Relaxed point defects in ZnMoN2 (P63mc)

Each is one defect in a periodic cell, named by the atoms that it adds and removes. Nearby atoms may have rearranged, and its site needn't be the most stable one. Unless it was free, the lattice is the bulk crystal's, which may come from another functional.

One N vacancy (Mo24N47Zn24, charge -3), relaxed in HSE06:
95
Lattice="8.7456 5.0493 0 0 10.0986 0 0 0 11.4091" pbc="T T T"
N 2.914 3.368 1.298
N 5.822 3.363 1.302
N 1.453 5.894 1.298
N 4.365 5.891 1.301
N 7.278 5.889 1.291
N 2.909 8.417 1.289
N 5.822 8.419 1.295
N 8.739 8.42 1.291
N 1.456 10.936 1.293
N 4.37 10.942 1.29
N 7.287 10.938 1.297
N 8.741 13.462 1.298
Mo 2.91 1.679 2.607
Mo 1.451 4.206 2.609
Mo 4.37 4.211 2.618
Mo 7.281 4.212 2.612
Mo 2.912 6.734 2.614
Mo 5.828 6.733 2.611
Mo 8.738 6.732 2.6
Mo 1.456 9.26 2.608
Mo 4.366 9.259 2.607
Mo 7.284 9.253 2.608
Mo 5.829 11.778 2.615
Mo 8.741 11.778 2.615
N 0 3.377 3.795
N 2.917 3.367 3.809
N 5.826 3.365 3.816
N 1.453 5.889 3.814
N 4.368 5.891 3.818
N 7.272 5.88 3.802
N 2.907 8.418 3.812
N 5.818 8.42 3.804
N 1.47 10.933 3.79
N 4.367 10.943 3.812
N 7.288 10.936 3.817
N 8.743 13.458 3.809
Zn 1.242 0.95 5.703
Zn 0.003 3.125 5.727
Zn 2.88 3.351 5.696
Zn 5.839 3.388 5.71
Zn 1.444 5.866 5.704
Zn 4.406 5.91 5.711
Zn 5.855 8.385 5.697
Zn 2.883 8.46 5.703
Zn 4.335 10.947 5.7
Zn 7.296 10.881 5.708
Zn 8.731 13.51 5.702
Zn 7.449 5.971 5.765
N 2.92 1.711 6.987
N 1.488 4.218 6.994
N 4.381 4.212 7.011
N 7.267 4.199 7.017
N 0.007 6.736 6.996
N 5.836 6.72 7.009
N 2.916 6.751 6.981
N 7.338 9.199 6.984
N 1.434 9.321 6.987
N 4.384 9.257 6.99
N 5.839 11.769 6.98
Mo 1.458 0.92 8.308
Mo 0.071 3.356 8.337
Mo 2.927 3.375 8.315
Mo 1.47 5.908 8.312
Mo 4.365 5.898 8.321
Mo 2.915 8.432 8.305
Mo 5.843 8.401 8.312
Mo 4.385 10.938 8.304
Mo 7.301 10.927 8.308
Mo 5.829 13.445 8.324
Mo 8.739 13.474 8.314
Mo 7.254 5.863 8.377
N 1.469 4.231 9.531
N 4.376 4.206 9.525
N 0.004 6.734 9.508
N 2.911 6.748 9.514
N 8.736 6.736 9.51
N 5.796 6.754 9.533
N 1.452 9.274 9.505
N 4.375 9.257 9.499
N 7.289 9.25 9.514
N 2.917 11.767 9.516
N 5.843 11.762 9.513
N 7.291 14.251 9.537
Zn 0.018 1.678 11.387
Zn 2.9 1.693 11.396
Zn 1.451 4.191 11.406
Zn 4.38 4.203 11.404
Zn 0.007 6.731 11.394
Zn 2.924 6.738 11.396
Zn 5.824 6.744 11.404
Zn 1.445 9.26 11.383
Zn 4.371 9.261 11.385
Zn 7.277 9.258 11.389
Zn 5.83 11.772 11.396
Zn 7.303 14.313 11.406
